Relaxed surfaces of Mn5O8 (Pmn21)

Miller indices refer to the conventional cell with roughly a = 5.8 Å, b = 4.9 Å, c = 9.8 Å. A slab's termination, or an adsorbate's site, needn't be the most stable one. Unless it was free, the lattice is the bulk crystal's, which may come from another functional.

A (010) slab with OH added as an adsorbate (1 H, 20 Mn and 33 O atoms, net moment 35 μB), relaxed in r2SCAN+U with the first 15 atoms held:
54
Lattice="5.798 0 0 0 9.6298 0 0 0 24.1106" pbc="T T F"
O 1.428 7.963 6.168
O 4.358 7.962 6.168
O 5.791 0.687 6.512
O 2.893 0.72 6.588
Mn 2.893 6.904 6.846
Mn 5.792 6.954 6.964
Mn 1.486 9.475 7.334
Mn 4.298 9.474 7.334
O 1.448 5.903 7.577
O 4.339 5.904 7.578
Mn 5.78 2.252 7.679
O 2.892 8.529 8.206
O 5.792 8.57 8.341
O 2.897 3.861 8.522
O 5.793 3.914 8.589
O 1.317 1.055 8.898
O 4.464 1.052 8.898
Mn 1.438 4.909 9.193
Mn 4.35 4.909 9.194
Mn 2.891 2.172 9.814
Mn 5.79 0.044 9.858
O 5.794 5.918 9.966
O 2.894 5.907 10.056
Mn 2.892 7.934 10.078
O 1.625 3.845 10.764
O 4.159 3.844 10.764
O 1.252 8.646 10.879
O 4.529 8.645 10.881
O 5.791 1.108 11.498
O 2.894 1.1 11.573
Mn 5.792 3.127 11.585
Mn 2.893 4.876 11.748
Mn 5.792 7.009 11.778
Mn 1.445 0.148 12.403
Mn 4.34 0.147 12.405
O 1.559 5.894 12.699
O 4.226 5.895 12.698
O 2.891 8.833 13.086
O 5.796 8.763 13.12
O 2.893 3.805 13.29
O 5.79 3.671 13.497
O 1.424 1.298 13.895
O 4.36 1.289 13.906
Mn 2.89 7.114 13.894
Mn 1.405 4.704 14.296
Mn 4.379 4.704 14.296
Mn 2.892 2.199 14.682
Mn 5.792 2.155 14.818
O 5.791 5.594 15.011
O 2.892 5.564 15.094
O 1.461 3.219 15.474
O 4.324 3.218 15.475
H 5.784 0.098 15.821
O 0.001 0.997 16.18

A (010) slab with O added as an adsorbate (20 Mn and 33 O atoms, net moment 38 μB), relaxed in r2SCAN+U with the first 15 atoms held:
53
Lattice="5.798 0 0 0 9.6298 0 0 0 24.1106" pbc="T T F"
O 1.428 7.963 6.168
O 4.358 7.962 6.168
O 5.791 0.687 6.512
O 2.893 0.72 6.588
Mn 2.893 6.904 6.846
Mn 5.792 6.954 6.964
Mn 1.486 9.475 7.334
Mn 4.298 9.474 7.334
O 1.448 5.903 7.577
O 4.339 5.904 7.578
Mn 5.78 2.252 7.679
O 2.892 8.529 8.206
O 5.792 8.57 8.341
O 2.897 3.861 8.522
O 5.793 3.914 8.589
O 1.321 1.047 8.935
O 4.452 1.04 8.926
Mn 1.44 4.919 9.16
Mn 4.348 4.923 9.162
Mn 5.789 0.066 9.907
Mn 2.9 2.207 9.851
O 2.892 5.981 9.916
O 5.795 5.963 9.875
Mn 2.895 8.021 10.139
O 4.162 3.929 10.75
O 1.634 3.915 10.756
O 1.208 8.594 11.021
O 4.592 8.587 11.022
O 5.713 1.197 11.438
O 2.913 1.054 11.609
Mn 5.792 3.211 11.646
Mn 2.892 5.068 11.622
Mn 0.025 7.093 11.587
O 1.504 6.171 12.39
O 4.293 6.151 12.435
Mn 4.36 0.308 12.507
Mn 1.579 0.207 12.617
O 2.968 4.065 13.146
O 0.028 4.178 13.383
O 0.021 8.928 13.353
O 3.215 8.856 13.456
O 4.4 1.626 13.849
O 1.47 1.52 14.032
Mn 4.329 5.045 14.084
Mn 1.381 5.263 14.179
Mn 2.903 2.595 14.616
Mn 4.16 7.61 14.563
Mn 0.044 2.564 14.742
O 2.94 6.141 14.797
O 5.565 8.857 14.756
O 5.441 6.255 14.865
O 1.5 3.622 15.405
O 4.328 3.64 15.371

A (010) slab with O added as an adsorbate (20 Mn and 33 O atoms, net moment 34 μB), relaxed in r2SCAN+U with the first 15 atoms held:
53
Lattice="5.798 0 0 0 9.6298 0 0 0 24.1106" pbc="T T F"
O 1.428 7.963 6.168
O 4.358 7.962 6.168
O 5.791 0.687 6.512
O 2.893 0.72 6.588
Mn 2.893 6.904 6.846
Mn 5.792 6.954 6.964
Mn 1.486 9.475 7.334
Mn 4.298 9.474 7.334
O 1.448 5.903 7.577
O 4.339 5.904 7.578
Mn 5.78 2.252 7.679
O 2.892 8.529 8.206
O 5.792 8.57 8.341
O 2.897 3.861 8.522
O 5.793 3.914 8.589
O 1.317 1.055 8.897
O 4.464 1.053 8.897
Mn 1.438 4.909 9.193
Mn 4.35 4.91 9.195
Mn 2.891 2.172 9.815
Mn 5.79 0.045 9.856
O 5.794 5.919 9.967
O 2.894 5.908 10.056
Mn 2.892 7.934 10.077
O 1.625 3.848 10.766
O 4.16 3.847 10.766
O 1.253 8.645 10.876
O 4.529 8.645 10.878
O 5.791 1.108 11.493
O 2.893 1.1 11.573
Mn 5.792 3.127 11.588
Mn 2.893 4.881 11.749
Mn 5.792 7.009 11.778
Mn 1.443 0.145 12.401
Mn 4.342 0.144 12.402
O 1.561 5.9 12.704
O 4.225 5.9 12.703
O 2.892 8.833 13.085
O 5.795 8.762 13.108
O 2.893 3.806 13.288
O 5.791 3.678 13.495
O 1.419 1.305 13.891
O 4.366 1.301 13.894
Mn 2.893 7.124 13.918
Mn 1.403 4.707 14.291
Mn 4.382 4.707 14.292
Mn 2.893 2.202 14.668
Mn 5.792 2.14 14.839
O 5.791 5.594 15.012
O 2.892 5.559 15.095
O 1.459 3.215 15.474
O 4.327 3.215 15.475
O 5.794 1.078 16.169

A (010) slab with O2H added as an adsorbate (1 H, 20 Mn and 34 O atoms, net moment 35 μB), relaxed in r2SCAN+U with the first 15 atoms held:
55
Lattice="5.798 0 0 0 9.6298 0 0 0 24.1106" pbc="T T F"
O 1.428 7.963 6.168
O 4.358 7.962 6.168
O 5.791 0.687 6.512
O 2.893 0.72 6.588
Mn 2.893 6.904 6.846
Mn 5.792 6.954 6.964
Mn 1.486 9.475 7.334
Mn 4.298 9.474 7.334
O 1.448 5.903 7.577
O 4.339 5.904 7.578
Mn 5.78 2.252 7.679
O 2.892 8.529 8.206
O 5.792 8.57 8.341
O 2.897 3.861 8.522
O 5.793 3.914 8.589
O 1.316 1.056 8.899
O 4.465 1.054 8.899
Mn 1.439 4.906 9.193
Mn 4.349 4.907 9.194
Mn 2.89 2.163 9.822
Mn 5.79 0.044 9.859
O 5.793 5.914 9.97
O 2.894 5.902 10.061
Mn 2.891 7.927 10.075
O 1.626 3.839 10.761
O 4.158 3.838 10.761
O 1.253 8.646 10.867
O 4.528 8.646 10.867
O 5.791 1.098 11.514
O 2.891 1.1 11.6
Mn 5.792 3.117 11.572
Mn 2.893 4.866 11.749
Mn 5.791 6.997 11.776
Mn 1.443 0.124 12.408
Mn 4.34 0.124 12.407
O 1.561 5.879 12.708
O 4.227 5.877 12.709
O 5.793 8.724 13.094
O 2.892 8.792 13.059
O 2.892 3.781 13.284
O 5.792 3.656 13.482
O 4.362 1.225 13.943
Mn 2.891 7.102 13.924
O 1.423 1.215 13.953
Mn 1.405 4.68 14.286
Mn 4.381 4.683 14.291
Mn 2.89 2.169 14.664
Mn 5.791 2.122 14.834
O 5.793 5.557 15.023
O 2.892 5.534 15.098
O 1.465 3.188 15.466
O 4.317 3.192 15.478
O 5.682 1.01 16.31
O 0.092 1.754 17.478
H 5.044 2.22 17.592

A (010) slab with O2H added as an adsorbate (1 H, 20 Mn and 34 O atoms, net moment 35 μB), relaxed in r2SCAN+U with the first 15 atoms held:
55
Lattice="5.798 0 0 0 9.6298 0 0 0 24.1106" pbc="T T F"
O 1.428 7.963 6.168
O 4.358 7.962 6.168
O 5.791 0.687 6.512
O 2.893 0.72 6.588
Mn 2.893 6.904 6.846
Mn 5.792 6.954 6.964
Mn 1.486 9.475 7.334
Mn 4.298 9.474 7.334
O 1.448 5.903 7.577
O 4.339 5.904 7.578
Mn 5.78 2.252 7.679
O 2.892 8.529 8.206
O 5.792 8.57 8.341
O 2.897 3.861 8.522
O 5.793 3.914 8.589
O 1.315 1.056 8.898
O 4.464 1.052 8.896
Mn 1.439 4.909 9.194
Mn 4.35 4.909 9.195
Mn 2.892 2.169 9.815
Mn 5.789 0.044 9.856
O 5.793 5.918 9.969
O 2.895 5.905 10.06
Mn 2.895 7.931 10.076
O 1.627 3.845 10.764
O 4.16 3.845 10.766
O 1.254 8.647 10.865
O 4.53 8.644 10.879
O 5.788 1.105 11.497
O 2.905 1.099 11.576
Mn 5.795 3.121 11.575
Mn 2.894 4.874 11.752
Mn 5.79 7.007 11.779
Mn 1.446 0.141 12.392
Mn 4.343 0.137 12.411
O 1.559 5.894 12.704
O 4.223 5.889 12.714
O 0.008 8.75 13.099
O 2.889 8.821 13.075
O 2.89 3.798 13.295
O 5.776 3.671 13.485
O 1.423 1.324 13.853
Mn 2.887 7.121 13.923
O 4.363 1.235 13.962
Mn 1.398 4.706 14.285
Mn 4.369 4.693 14.3
Mn 2.89 2.167 14.7
Mn 0.009 2.153 14.798
O 5.783 5.582 15.016
O 2.882 5.553 15.103
O 1.448 3.227 15.465
O 4.326 3.188 15.488
O 0.148 0.976 16.211
O 1.502 0.846 16.617
H 1.552 1.494 17.338

A (010) slab with OH added as an adsorbate (1 H, 20 Mn and 33 O atoms, net moment 35 μB), relaxed in r2SCAN+U with the first 15 atoms held:
54
Lattice="5.798 0 0 0 9.6298 0 0 0 24.1106" pbc="T T F"
O 1.428 7.963 6.168
O 4.358 7.962 6.168
O 5.791 0.687 6.512
O 2.893 0.72 6.588
Mn 2.893 6.904 6.846
Mn 5.792 6.954 6.964
Mn 1.486 9.475 7.334
Mn 4.298 9.474 7.334
O 1.448 5.903 7.577
O 4.339 5.904 7.578
Mn 5.78 2.252 7.679
O 2.892 8.529 8.206
O 5.792 8.57 8.341
O 2.897 3.861 8.522
O 5.793 3.914 8.589
O 1.317 1.058 8.89
O 4.464 1.055 8.89
Mn 1.436 4.909 9.196
Mn 4.352 4.91 9.197
Mn 2.891 2.175 9.799
Mn 5.79 0.047 9.85
O 5.793 5.917 9.971
O 2.894 5.902 10.079
Mn 2.893 7.935 10.08
O 1.629 3.849 10.768
O 4.153 3.845 10.767
O 1.249 8.647 10.869
O 4.534 8.646 10.871
O 2.893 1.098 11.533
O 5.791 1.118 11.47
Mn 5.791 3.134 11.584
Mn 2.892 4.877 11.755
Mn 5.793 7.019 11.789
Mn 1.448 0.162 12.381
Mn 4.338 0.161 12.383
O 1.581 5.931 12.702
O 4.203 5.932 12.697
O 5.796 8.796 13.11
O 2.891 8.854 13.068
O 2.891 3.802 13.334
O 5.789 3.832 13.417
O 1.437 1.367 13.83
O 4.349 1.357 13.838
Mn 2.893 7.169 13.942
Mn 1.4 4.752 14.288
Mn 4.382 4.754 14.287
Mn 2.892 2.214 14.692
Mn 5.791 2.187 14.754
O 5.789 5.64 15.024
O 2.891 5.6 15.103
O 1.459 3.244 15.458
O 4.326 3.244 15.456
O 2.891 1.072 16.082
H 2.872 1.614 16.884

A (010) slab with OH added as an adsorbate (1 H, 20 Mn and 33 O atoms, net moment 35 μB), relaxed in r2SCAN+U with the first 15 atoms held:
54
Lattice="5.798 0 0 0 9.6298 0 0 0 24.1106" pbc="T T F"
O 1.428 7.963 6.168
O 4.358 7.962 6.168
O 5.791 0.687 6.512
O 2.893 0.72 6.588
Mn 2.893 6.904 6.846
Mn 5.792 6.954 6.964
Mn 1.486 9.475 7.334
Mn 4.298 9.474 7.334
O 1.448 5.903 7.577
O 4.339 5.904 7.578
Mn 5.78 2.252 7.679
O 2.892 8.529 8.206
O 5.792 8.57 8.341
O 2.897 3.861 8.522
O 5.793 3.914 8.589
O 1.343 1.105 8.89
O 4.439 1.099 8.889
Mn 1.428 4.938 9.2
Mn 4.359 4.937 9.2
Mn 5.79 0.083 9.843
Mn 2.891 2.327 9.841
O 2.893 5.958 9.916
O 5.791 5.923 9.993
Mn 2.891 7.948 10.091
O 1.635 3.84 10.738
O 4.146 3.829 10.731
O 1.243 8.7 10.844
O 4.541 8.698 10.847
O 2.888 1.222 11.442
O 5.788 1.176 11.44
Mn 5.79 3.207 11.649
Mn 2.887 4.928 11.812
Mn 5.788 7.03 11.848
Mn 1.439 0.234 12.35
Mn 4.34 0.234 12.35
O 1.552 5.972 12.792
O 4.214 5.966 12.784
O 2.889 8.901 12.997
O 5.791 8.863 13.071
O 2.884 3.762 13.512
O 5.785 3.857 13.491
O 1.427 1.416 13.791
O 4.349 1.413 13.794
Mn 2.885 7.213 13.958
Mn 1.399 4.763 14.389
Mn 4.369 4.759 14.389
Mn 2.887 2.235 14.739
Mn 5.787 2.188 14.779
O 5.782 5.642 15.128
O 2.886 5.649 15.172
O 1.443 3.218 15.539
O 4.332 3.219 15.539
O 2.888 0.946 16.024
H 2.871 1.372 16.89

A (010) slab with O added as an adsorbate (20 Mn and 33 O atoms, net moment 34 μB), relaxed in r2SCAN+U with the first 15 atoms held:
53
Lattice="5.798 0 0 0 9.6298 0 0 0 24.1106" pbc="T T F"
O 1.428 7.963 6.168
O 4.358 7.962 6.168
O 5.791 0.687 6.512
O 2.893 0.72 6.588
Mn 2.893 6.904 6.846
Mn 5.792 6.954 6.964
Mn 1.486 9.475 7.334
Mn 4.298 9.474 7.334
O 1.448 5.903 7.577
O 4.339 5.904 7.578
Mn 5.78 2.252 7.679
O 2.892 8.529 8.206
O 5.792 8.57 8.341
O 2.897 3.861 8.522
O 5.793 3.914 8.589
O 1.317 1.057 8.891
O 4.464 1.054 8.891
Mn 1.436 4.91 9.196
Mn 4.351 4.91 9.197
Mn 2.89 2.178 9.802
Mn 5.79 0.045 9.851
O 5.793 5.917 9.97
O 2.894 5.902 10.075
Mn 2.892 7.933 10.08
O 1.63 3.849 10.766
O 4.153 3.846 10.766
O 1.249 8.646 10.873
O 4.533 8.645 10.874
O 2.892 1.095 11.532
O 5.791 1.116 11.472
Mn 5.792 3.132 11.581
Mn 2.892 4.878 11.755
Mn 5.792 7.02 11.787
Mn 1.448 0.161 12.384
Mn 4.336 0.161 12.385
O 1.579 5.932 12.695
O 4.207 5.931 12.693
O 5.795 8.796 13.111
O 2.891 8.858 13.081
O 2.892 3.805 13.326
O 5.792 3.827 13.414
O 1.439 1.366 13.833
O 4.347 1.362 13.837
Mn 2.895 7.158 13.929
Mn 1.403 4.748 14.285
Mn 4.382 4.747 14.285
Mn 2.892 2.194 14.723
Mn 5.792 2.189 14.759
O 5.791 5.633 15.019
O 2.893 5.596 15.097
O 1.461 3.243 15.456
O 4.324 3.243 15.456
O 2.892 1.087 16.029

A (010) slab with O2H added as an adsorbate (1 H, 20 Mn and 34 O atoms, net moment 35 μB), relaxed in r2SCAN+U with the first 15 atoms held:
55
Lattice="5.798 0 0 0 9.6298 0 0 0 24.1106" pbc="T T F"
O 1.428 7.963 6.168
O 4.358 7.962 6.168
O 5.791 0.687 6.512
O 2.893 0.72 6.588
Mn 2.893 6.904 6.846
Mn 5.792 6.954 6.964
Mn 1.486 9.475 7.334
Mn 4.298 9.474 7.334
O 1.448 5.903 7.577
O 4.339 5.904 7.578
Mn 5.78 2.252 7.679
O 2.892 8.529 8.206
O 5.792 8.57 8.341
O 2.897 3.861 8.522
O 5.793 3.914 8.589
O 1.316 1.057 8.894
O 4.464 1.054 8.894
Mn 1.438 4.907 9.195
Mn 4.35 4.908 9.196
Mn 2.891 2.167 9.808
Mn 5.79 0.044 9.854
O 5.793 5.913 9.972
O 2.893 5.898 10.076
Mn 2.893 7.928 10.077
O 1.631 3.84 10.762
O 4.153 3.838 10.762
O 1.251 8.645 10.863
O 4.532 8.645 10.868
O 5.79 1.106 11.494
O 2.895 1.096 11.564
Mn 5.792 3.124 11.568
Mn 2.892 4.865 11.755
Mn 5.792 7.003 11.786
Mn 1.448 0.139 12.389
Mn 4.337 0.138 12.395
O 1.576 5.906 12.707
O 4.207 5.906 12.704
O 2.891 8.814 13.055
O 5.797 8.756 13.101
O 2.893 3.778 13.322
O 5.791 3.79 13.415
O 1.436 1.284 13.886
O 4.347 1.265 13.911
Mn 2.895 7.132 13.936
Mn 1.399 4.723 14.288
Mn 4.383 4.717 14.287
Mn 2.89 2.178 14.706
Mn 5.79 2.157 14.759
O 5.789 5.604 15.027
O 2.892 5.565 15.107
O 1.453 3.222 15.467
O 4.327 3.211 15.457
O 2.74 0.999 16.175
O 3.06 1.613 17.371
H 2.3 2.202 17.528

A (010) slab with O2H added as an adsorbate (1 H, 20 Mn and 34 O atoms, net moment 35 μB), relaxed in r2SCAN+U with the first 15 atoms held:
55
Lattice="5.798 0 0 0 9.6298 0 0 0 24.1106" pbc="T T F"
O 1.428 7.963 6.168
O 4.358 7.962 6.168
O 5.791 0.687 6.512
O 2.893 0.72 6.588
Mn 2.893 6.904 6.846
Mn 5.792 6.954 6.964
Mn 1.486 9.475 7.334
Mn 4.298 9.474 7.334
O 1.448 5.903 7.577
O 4.339 5.904 7.578
Mn 5.78 2.252 7.679
O 2.892 8.529 8.206
O 5.792 8.57 8.341
O 2.897 3.861 8.522
O 5.793 3.914 8.589
O 1.319 1.058 8.89
O 4.466 1.055 8.893
Mn 1.436 4.908 9.196
Mn 4.351 4.909 9.197
Mn 2.89 2.174 9.803
Mn 5.794 0.047 9.852
O 5.793 5.916 9.97
O 2.892 5.901 10.077
Mn 2.893 7.933 10.079
O 1.627 3.846 10.766
O 4.151 3.843 10.765
O 1.253 8.649 10.871
O 4.535 8.648 10.864
O 0 1.116 11.48
O 2.887 1.103 11.549
Mn 5.787 3.132 11.584
Mn 2.888 4.874 11.754
Mn 5.792 7.013 11.787
Mn 1.45 0.152 12.392
Mn 4.339 0.157 12.38
O 1.574 5.919 12.706
O 4.203 5.921 12.696
O 2.899 8.837 13.057
O 5.791 8.782 13.104
O 2.888 3.792 13.329
O 5.797 3.811 13.425
O 4.363 1.362 13.82
O 1.448 1.286 13.912
Mn 2.888 7.153 13.933
Mn 1.402 4.735 14.296
Mn 4.388 4.745 14.285
Mn 2.912 2.208 14.676
Mn 0 2.16 14.781
O 5.793 5.626 15.028
O 2.895 5.59 15.104
O 1.465 3.219 15.466
O 4.324 3.251 15.45
O 3.007 0.986 16.09
O 4.309 0.901 16.617
H 4.291 1.586 17.306

A (010) slab (20 Mn and 32 O atoms, net moment 36 μB), relaxed in r2SCAN+U with the first 15 atoms held:
52
Lattice="5.798 0 0 0 9.6298 0 0 0 24.1106" pbc="T T F"
O 1.428 7.963 6.168
O 4.358 7.962 6.168
O 5.791 0.687 6.512
O 2.893 0.72 6.588
Mn 2.893 6.904 6.846
Mn 5.792 6.954 6.964
Mn 1.486 9.475 7.334
Mn 4.298 9.474 7.334
O 1.448 5.903 7.577
O 4.339 5.904 7.578
Mn 5.78 2.252 7.679
O 2.892 8.529 8.206
O 5.792 8.57 8.341
O 2.897 3.861 8.522
O 5.793 3.914 8.589
O 1.316 1.056 8.903
O 4.465 1.054 8.904
Mn 1.441 4.903 9.19
Mn 4.347 4.904 9.192
Mn 2.891 2.154 9.835
Mn 5.791 0.042 9.864
O 5.793 5.909 9.969
O 2.894 5.898 10.061
Mn 2.892 7.92 10.075
O 1.63 3.831 10.751
O 4.153 3.83 10.752
O 1.254 8.645 10.859
O 4.528 8.646 10.86
O 5.792 1.083 11.55
Mn 5.792 3.105 11.536
O 2.893 1.094 11.641
Mn 2.893 4.857 11.747
Mn 5.792 6.97 11.775
Mn 1.447 0.089 12.42
Mn 4.339 0.089 12.421
O 1.569 5.87 12.709
O 4.218 5.87 12.707
O 2.892 8.73 13.023
O 5.795 8.675 13.089
O 2.893 3.756 13.271
O 5.792 3.714 13.405
Mn 2.893 7.067 13.932
O 1.44 1.09 14.032
O 4.347 1.089 14.033
Mn 1.4 4.66 14.277
Mn 4.387 4.659 14.278
Mn 2.893 2.139 14.647
Mn 5.792 2.09 14.764
O 5.792 5.536 15.023
O 2.894 5.501 15.1
O 1.459 3.147 15.443
O 4.328 3.148 15.444
